Relaxed surfaces of Cu2P7 (C2/m)

Miller indices refer to the conventional cell with roughly a = 12.6 Å, b = 7.2 Å, c = 14.6 Å, beta = 107.5°. A slab's termination, or an adsorbate's site, needn't be the most stable one. Unless it was free, the lattice is the bulk crystal's, which may come from another functional.

A (11-2) slab (24 Cu and 84 P atoms), relaxed in r2SCAN:
108
Lattice="7.2866 0 0 3.5488 17.4012 0 0 0 29.5895" pbc="T T F"
P 7.072 3.454 7.777
P 1.564 4.784 7.758
P 8.211 10.506 7.92
P 6.484 11.849 8.129
Cu 3.625 3.924 8.241
P 5.513 0.447 8.332
Cu 4.733 10.493 8.416
P 3.717 1.701 8.538
P 6.571 7.503 8.532
Cu 1.925 0.363 8.812
P 7.353 1.564 8.911
P 2.719 11.233 8.917
P 8.299 8.705 9.19
P 5.657 4.464 9.255
P 4.701 8.417 9.262
P 7.595 15.15 9.287
Cu 2.785 7.271 9.531
P 1.716 5.308 9.862
P 5.566 15.764 9.872
P 6.948 6.063 10.162
P 6.303 12.317 10.248
P 8.974 16.622 10.155
P 2.67 12.841 10.253
P 3.694 2.206 10.675
Cu 4.637 13.805 10.715
P 8.004 13.61 10.851
P 7.347 2.046 11.033
P 5.574 3.306 11.177
Cu 1.871 3.457 11.236
P 4.672 9.499 11.21
P 8.15 9.198 11.333
Cu 2.707 10.727 11.375
P 4.281 0.375 11.741
P 6.51 10.624 11.655
P 5.848 16.86 11.771
Cu 7.071 7.189 12.137
Cu 0.326 0.309 12.495
P 5.128 8.052 12.848
P 3.146 7.126 12.851
P 4.489 14.293 12.914
Cu 8.263 14.29 12.98
P 10.103 15.684 13.232
Cu 5.532 4.004 13.378
P 1.811 4.181 13.373
P 6.339 15.378 13.363
P 7.331 5.448 13.575
P 2.864 11.389 13.597
P 3.692 5.255 13.903
Cu 6.391 11.122 13.858
P 8.271 12.354 14.235
P 4.656 12.546 14.203
P 1.971 8.316 14.401
P 0.384 1.421 14.474
P 5.435 9.13 14.729
P 5.625 2.117 14.86
P 3.389 9.826 15.116
P 1.802 2.931 15.189
P 9.953 16.102 15.387
P 6.338 16.294 15.354
Cu 4.669 0.125 15.731
P 7.369 5.992 15.687
P 3.729 5.798 16.015
P 4.458 17.259 15.992
P 1.963 7.066 16.217
Cu 5.529 7.243 16.211
P 8.27 13.27 16.226
P 4.506 12.964 16.357
Cu 6.346 14.358 16.609
P 5.932 3.195 16.741
P 7.914 4.12 16.739
P 10.12 14.355 16.675
Cu 3.448 10.938 17.094
Cu 3.99 4.058 17.453
P 6.779 10.872 17.848
P 8.761 11.787 17.818
P 4.55 0.623 17.934
Cu 1.067 0.519 18.215
P 2.91 2.048 18.256
P 6.389 1.748 18.379
Cu 1.903 7.79 18.353
P 5.487 7.941 18.413
P 3.714 9.201 18.556
P 6.605 15.038 18.738
P 7.366 9.04 18.914
Cu 9.972 14.843 18.874
P 4.652 15.807 19.336
P 8.306 16.331 19.342
P 4.113 5.183 19.427
P 5.635 12.026 19.435
P 2.058 5.939 19.728
P 9.043 12.884 19.718
Cu 0.988 3.976 20.059
P 6.36 2.829 20.327
P 5.403 6.783 20.335
P 7.014 13.497 20.302
P 2.761 2.542 20.4
P 1.054 0.014 20.672
P 3.707 9.683 20.678
Cu 9.135 10.884 20.777
P 4.489 3.744 21.058
P 7.343 9.546 21.052
Cu 6.327 0.753 21.174
Cu 7.436 7.323 21.348
P 5.548 10.8 21.258
P 8.125 16.799 21.461
P 2.849 0.741 21.67
P 2.21 6.463 21.831
P 3.988 7.793 21.812

A (11-2) slab (24 Cu and 84 P atoms), relaxed in r2SCAN:
108
Lattice="7.2866 0 0 3.5488 17.4012 0 0 0 28.9578" pbc="T T F"
P 4.485 6.729 7.433
Cu 4.336 9.678 7.505
P 6.808 17.179 7.697
P 2.758 8.033 7.811
P 6.112 8.173 7.781
Cu 8.052 7.01 7.94
P 5.315 14.003 7.973
P 3.633 15.366 8.109
P 5.296 0.252 8.344
P 2.776 3.913 8.262
Cu 9.091 14.022 8.467
P 7.132 15.142 8.551
P 8.214 4.962 8.929
P 4.531 5.09 8.909
P 3.954 11.287 9.006
P 1.868 0.829 9.134
Cu 6.34 3.769 9.117
P 9.156 11.935 9.438
P 5.245 1.895 9.624
P 5.328 12.8 9.812
P 3.115 2.453 9.902
P 6.26 8.725 9.917
P 2.626 8.587 9.95
Cu 8.145 9.965 10.32
P 3.6 15.818 10.256
P 4.428 9.741 10.55
P 7.189 15.635 10.681
Cu 8.971 17.151 10.726
P 5.433 16.918 10.923
P 8.173 5.859 10.954
P 4.396 5.507 11.071
Cu 6.225 6.906 11.307
P 9.435 13.022 11.336
P 4.125 13.97 11.344
P 2.754 6.939 11.383
Cu 3.342 3.536 11.871
Cu 7.462 13.867 12.08
P 8.067 10.479 12.529
P 6.678 3.469 12.633
P 1.381 4.37 12.561
Cu 4.58 10.467 12.662
P 6.408 11.873 12.883
P 5.374 0.489 12.953
P 2.65 11.562 12.955
Cu 1.834 0.26 13.08
P 3.613 1.76 13.26
P 6.431 7.634 13.414
P 7.264 1.542 13.552
Cu 2.682 7.415 13.6
P 8.222 8.811 13.933
P 4.573 8.615 14.04
P 7.523 15.032 14.016
P 5.561 4.622 14.254
P 1.739 5.407 14.452
P 5.496 15.743 14.506
P 8.961 16.528 14.704
P 6.999 6.118 14.942
P 2.662 12.535 14.918
P 6.301 12.339 15.025
P 3.709 2.207 15.406
Cu 4.553 13.735 15.358
P 8.091 13.516 15.544
P 7.36 1.989 15.697
Cu 1.853 3.488 15.878
P 5.6 3.26 16.005
P 4.586 9.588 16.003
P 8.114 9.277 16.075
P 4.295 0.28 16.325
Cu 2.656 10.683 16.296
P 6.455 10.671 16.429
P 5.854 16.78 16.397
Cu 7.061 7.283 16.878
Cu 0.345 0.213 17.087
P 3.11 7.18 17.614
P 5.087 8.128 17.622
P 4.482 14.211 17.575
Cu 8.297 14.244 17.65
P 10.126 15.643 17.887
P 1.802 4.232 18.035
P 6.349 15.291 18.004
Cu 5.551 3.999 18.231
P 7.334 5.515 18.277
P 2.807 11.409 18.408
Cu 6.377 11.185 18.638
P 3.636 5.332 18.702
P 8.262 12.425 19.041
P 4.61 12.563 19.007
P 0.572 1.296 19.056
P 1.908 8.35 19.146
P 5.728 1.854 19.334
P 5.366 9.215 19.52
P 1.819 2.92 19.824
Cu 8.182 17.381 19.84
P 3.282 9.863 19.951
P 9.991 16.06 20.048
P 6.308 16.188 20.029
P 7.39 6.008 20.407
Cu 5.431 7.128 20.491
P 5.677 3.497 20.614
P 4.46 17.237 20.696
P 3.603 5.784 20.849
P 1.92 7.147 20.984
Cu 6.47 14.14 21.017
P 4.477 13.117 21.147
P 8.41 12.977 21.177
P 7.714 3.971 21.261
Cu 2.899 11.472 21.453
P 10.037 14.421 21.525

A (20-1) slab (16 Cu and 56 P atoms), relaxed in r2SCAN:
72
Lattice="7.243 0 0 3.6215 14.0974 0 0 0 26.801" pbc="T T F"
P 3.621 8.457 7.249
P 6.1 11.778 7.513
P 8.386 11.778 7.513
Cu 3.621 6.297 7.634
P 5.515 13.748 8.272
P 8.971 13.748 8.272
P 5.511 8.509 8.395
P 8.975 8.509 8.395
P 3.621 4.627 9.053
P 3.621 0.422 9.162
P 5.541 10.58 9.291
P 8.945 10.58 9.291
Cu 7.243 0.134 9.386
Cu 7.243 4.664 9.361
P 7.243 2.45 9.803
Cu 3.621 2.48 10.012
P 1.885 5.558 10.052
P 5.358 5.558 10.052
P 5.38 7.72 10.448
P 9.106 7.72 10.448
Cu 3.621 10.715 10.5
P 7.243 10.731 10.669
P 1.701 2.61 11.184
P 5.542 2.61 11.184
P 3.621 12.874 11.241
Cu 7.243 12.988 11.253
P 3.621 8.499 11.497
Cu 7.243 8.469 11.513
P 1.761 4.656 12.073
P 5.482 4.656 12.073
P 5.324 13.644 12.355
P 9.162 13.644 12.355
P 1.139 1.576 13.023
P 6.104 1.576 13.023
P 3.621 4.9 13.216
Cu 7.243 5.171 13.368
Cu 3.621 7.208 13.433
P 7.243 7.479 13.585
P 4.76 10.803 13.778
P 9.726 10.803 13.778
P 5.324 12.833 14.446
P 9.162 12.833 14.446
P 5.383 7.723 14.728
P 9.103 7.723 14.728
Cu 3.621 3.91 15.288
P 7.243 3.88 15.304
Cu 7.243 13.489 15.548
P 5.322 9.77 15.617
P 9.164 9.77 15.617
P 3.621 13.603 15.56
P 3.621 1.648 16.132
Cu 7.243 1.664 16.301
P 1.758 4.659 16.353
P 5.485 4.659 16.353
P 5.506 6.821 16.749
P 8.98 6.821 16.749
Cu 7.243 9.899 16.789
P 3.621 9.929 16.998
Cu 3.621 7.715 17.44
Cu 3.621 12.246 17.415
P 1.92 1.8 17.51
P 5.323 1.8 17.51
P 7.243 11.958 17.639
P 7.243 7.752 17.748
P 1.89 3.871 18.406
P 5.353 3.871 18.406
P 5.515 12.728 18.529
P 8.971 12.728 18.529
Cu 7.243 6.083 19.167
P 2.479 0.601 19.288
P 4.764 0.601 19.288
P 7.243 3.923 19.552

A (11-1) slab (16 Cu and 56 P atoms), relaxed in r2SCAN:
72
Lattice="7.2866 0 0 -0.138 14.5545 0 0 0 24.1216" pbc="T T F"
P 2.223 8.878 6.846
P 0.525 5.849 7.009
P 5.302 0.095 7.135
P 3.637 11.826 7.061
P 2.302 6.873 7.626
Cu 1.601 14.476 7.633
P 3.56 1.248 7.837
Cu 3.453 3.515 7.82
P 5.933 9.056 7.821
P 3.98 9.77 7.787
P 6.507 3.08 7.852
P 4.031 5.72 7.884
P 1.644 12.21 7.905
P 1.199 3.994 8.009
Cu 5.993 6.822 7.969
Cu 0.662 10.074 8.021
P 7.111 0.966 8.079
P 5.098 12.833 8.355
P 5.463 3.561 9.81
Cu 2.742 6.371 9.926
P 3.611 0.928 10.012
Cu 4.584 9.594 10.019
P 2.07 12.47 10.042
P 6.43 6.643 10.15
P 7.263 0.624 10.229
P 1.656 4.204 10.18
P 0.761 9.639 10.253
P 4.036 13.373 10.288
Cu 1.778 1.946 10.897
P 0.987 7.561 10.924
P 2.665 10.501 10.924
Cu 0.076 13.013 10.935
P 5.502 1.687 10.953
P 6.97 4.669 10.979
P 4.55 7.403 10.99
P 6.351 10.839 11.002
P 0.884 7.252 13.119
P 2.685 10.687 13.131
P 0.265 13.422 13.143
Cu 5.595 1.59 13.225
P 1.872 1.85 13.168
Cu 7.159 5.078 13.187
P 4.57 7.589 13.197
P 6.248 10.529 13.198
P 3.2 4.718 13.833
P 0.11 2.912 13.893
P 6.475 8.452 13.869
P 5.58 13.887 13.942
P 0.806 11.448 13.972
P 3.763 2.608 14.109
P 5.165 5.62 14.08
Cu 2.652 8.497 14.102
Cu 4.494 11.72 14.196
P 1.772 14.529 14.312
P 2.137 5.258 15.767
P 0.262 2.57 16.042
Cu 6.574 8.017 16.101
P 6.036 14.096 16.112
P 5.591 5.88 16.217
Cu 1.242 11.268 16.153
P 3.205 12.371 16.237
Cu 3.921 0.022 16.301
P 0.867 0.457 16.269
P 3.814 2.288 16.284
P 3.256 8.321 16.335
P 1.303 9.035 16.3
Cu 5.635 3.614 16.489
P 4.933 11.218 16.495
P 2.071 3.441 16.987
P 3.599 6.265 17.06
P 6.711 12.242 17.113
P 5.012 9.212 17.275

A (11-3) slab (24 Cu and 84 P atoms), relaxed in r2SCAN with the first 56 atoms held:
108
Lattice="7.2866 0 0 -0.051 21.7434 0 0 0 29.0734" pbc="T T F"
P 0.216 15.15 11.53
P -0.044 19.892 11.748
P 5.473 15.94 11.825
P 1.652 16.767 11.883
Cu 5.395 21.232 11.939
Cu 3.392 3.338 12.012
P 3.605 19.753 12.108
P 1.846 21.046 12.057
P 1.421 4.333 12.517
P 6.444 7.765 12.599
P 6.717 3.459 12.786
Cu 2.696 7.573 12.836
P 0.949 9.024 12.845
P 4.579 8.864 12.975
P 2.657 12.88 12.966
P 6.286 12.719 13.096
Cu 4.539 14.17 13.105
P 0.518 18.284 13.155
P 0.791 13.979 13.342
P 5.814 17.41 13.424
P 3.63 1.99 13.833
P 5.389 0.698 13.884
Cu 3.844 18.405 13.929
Cu 1.84 0.511 14.002
P 5.583 4.977 14.058
P 1.763 5.803 14.116
P 7.279 1.851 14.193
P 7.019 6.593 14.411
P 4.588 10.248 14.681
Cu 2.654 11.391 14.74
P 0.834 9.953 14.834
P 6.463 11.396 14.833
P 4.459 15.164 15.145
P 2.801 16.608 15.144
Cu 0.982 15.169 15.238
P 6.334 16.312 15.297
P 3.903 19.967 15.567
P 3.694 2.966 15.785
P 1.873 20.757 15.862
P 5.339 21.584 15.92
Cu 1.846 4.306 15.977
Cu 7.079 8.155 16.049
P 0.056 2.827 16.145
P 5.584 4.119 16.094
P 5.108 9.15 16.554
P 2.844 12.582 16.637
P 3.118 8.276 16.823
Cu 6.383 12.39 16.873
P 4.636 13.841 16.882
P 0.979 13.681 17.012
P 6.343 17.697 17.003
P 2.687 17.536 17.133
Cu 0.939 18.987 17.142
P 4.256 1.358 17.192
P 4.478 18.796 17.379
P 2.266 0.484 17.461
P 2.758 6.941 7.073
P 4.476 5.581 7.152
Cu 0.997 5.704 7.665
P 6.26 6.549 7.929
P 5.09 21.679 8.325
P 2.831 2.825 8.463
P 3.274 20.439 8.648
P 4.559 4.147 8.819
P 6.091 8.377 8.906
P 0.972 3.889 8.975
P 2.673 7.942 9.015
Cu 7.165 21.008 9.022
P 4.26 9.414 9.168
Cu 6.337 2.832 9.441
Cu 0.796 9.007 9.53
P 1.714 17.587 9.838
P 7.24 18.897 9.786
P 1.956 0.011 9.907
P 3.56 18.812 10.149
P 5.287 0.99 10.215
Cu 5.444 17.654 10.338
P 3.231 1.784 10.366
P 0.962 5.395 10.614
Cu 6.272 6.585 10.573
P 4.437 5.109 10.801
P 2.815 6.589 10.788
P 6.329 11.756 11.15
Cu 4.523 10.354 11.233
P 0.788 10.482 11.169
P 2.667 11.549 11.318
P 0.196 6.785 17.792
P 1.915 5.451 17.922
Cu 5.638 5.462 17.884
Cu 0.726 2.008 18.069
P 5.398 10.678 18.127
P 3.766 6.704 18.176
P 2 9.719 18.156
Cu 6.327 15.972 18.434
P 3.345 11.407 18.524
P 1.002 15.052 18.648
P 4.484 14.781 18.855
P 2.829 16.194 18.902
Cu 5.608 8.907 19.561
P 0.18 7.648 19.783
P 6.57 2.626 19.856
P 5.894 4.657 20.05
P 1.923 4.726 20.055
P 1.379 2.586 20.205
P 3.853 7.621 20.18
P 2.037 8.85 20.198
Cu 3.923 5.397 20.645
P 0.257 5.778 21.039

A (11-3) slab (24 Cu and 84 P atoms), relaxed in r2SCAN with the first 56 atoms held:
108
Lattice="7.2866 0 0 -0.051 21.7434 0 0 0 29.0734" pbc="T T F"
P 0.216 15.15 11.53
P -0.044 19.892 11.748
P 5.473 15.94 11.825
P 1.652 16.767 11.883
Cu 5.395 21.232 11.939
Cu 3.392 3.338 12.012
P 3.605 19.753 12.108
P 1.846 21.046 12.057
P 1.421 4.333 12.517
P 6.444 7.765 12.599
P 6.717 3.459 12.786
Cu 2.696 7.573 12.836
P 0.949 9.024 12.845
P 4.579 8.864 12.975
P 2.657 12.88 12.966
P 6.286 12.719 13.096
Cu 4.539 14.17 13.105
P 0.518 18.284 13.155
P 0.791 13.979 13.342
P 5.814 17.41 13.424
P 3.63 1.99 13.833
P 5.389 0.698 13.884
Cu 3.844 18.405 13.929
Cu 1.84 0.511 14.002
P 5.583 4.977 14.058
P 1.763 5.803 14.116
P 7.279 1.851 14.193
P 7.019 6.593 14.411
P 4.588 10.248 14.681
Cu 2.654 11.391 14.74
P 0.834 9.953 14.834
P 6.463 11.396 14.833
P 4.459 15.164 15.145
P 2.801 16.608 15.144
Cu 0.982 15.169 15.238
P 6.334 16.312 15.297
P 3.903 19.967 15.567
P 3.694 2.966 15.785
P 1.873 20.757 15.862
P 5.339 21.584 15.92
Cu 1.846 4.306 15.977
Cu 7.079 8.155 16.049
P 0.056 2.827 16.145
P 5.584 4.119 16.094
P 5.108 9.15 16.554
P 2.844 12.582 16.637
P 3.118 8.276 16.823
Cu 6.383 12.39 16.873
P 4.636 13.841 16.882
P 0.979 13.681 17.012
P 6.343 17.697 17.003
P 2.687 17.536 17.133
Cu 0.939 18.987 17.142
P 4.256 1.358 17.192
P 4.478 18.796 17.379
P 2.266 0.484 17.461
P 2.76 6.938 7.079
P 4.48 5.583 7.153
Cu 0.993 5.71 7.667
P 6.256 6.554 7.943
P 5.091 21.671 8.332
P 2.827 2.827 8.461
P 3.269 20.437 8.65
P 4.555 4.148 8.819
P 6.087 8.39 8.91
P 0.97 3.892 8.976
P 2.671 7.945 9.019
Cu 7.169 21.009 9.023
P 4.254 9.424 9.175
Cu 6.335 2.835 9.434
Cu 0.794 9.011 9.535
P 1.713 17.587 9.837
P 7.238 18.895 9.787
P 1.956 0.011 9.908
P 3.56 18.812 10.148
P 5.282 0.993 10.214
Cu 5.442 17.653 10.339
P 3.224 1.786 10.365
P 0.962 5.399 10.616
Cu 6.27 6.586 10.572
P 4.436 5.109 10.802
P 2.816 6.591 10.789
Cu 4.511 10.368 11.24
P 0.805 10.489 11.172
P 6.331 11.749 11.154
P 2.656 11.611 11.253
P 0.195 6.784 17.792
P 1.915 5.451 17.922
Cu 5.637 5.459 17.885
Cu 0.725 2.007 18.071
P 5.398 10.677 18.128
P 3.766 6.705 18.176
P 2.002 9.721 18.157
Cu 6.329 15.974 18.433
P 3.346 11.41 18.528
P 1.004 15.049 18.651
P 4.486 14.785 18.855
P 2.83 16.196 18.901
Cu 5.609 8.907 19.562
P 0.18 7.648 19.782
P 6.57 2.627 19.859
P 1.923 4.725 20.055
P 5.894 4.658 20.053
P 1.378 2.586 20.206
P 3.854 7.62 20.18
P 2.038 8.85 20.198
Cu 3.923 5.397 20.647
P 0.259 5.778 21.039
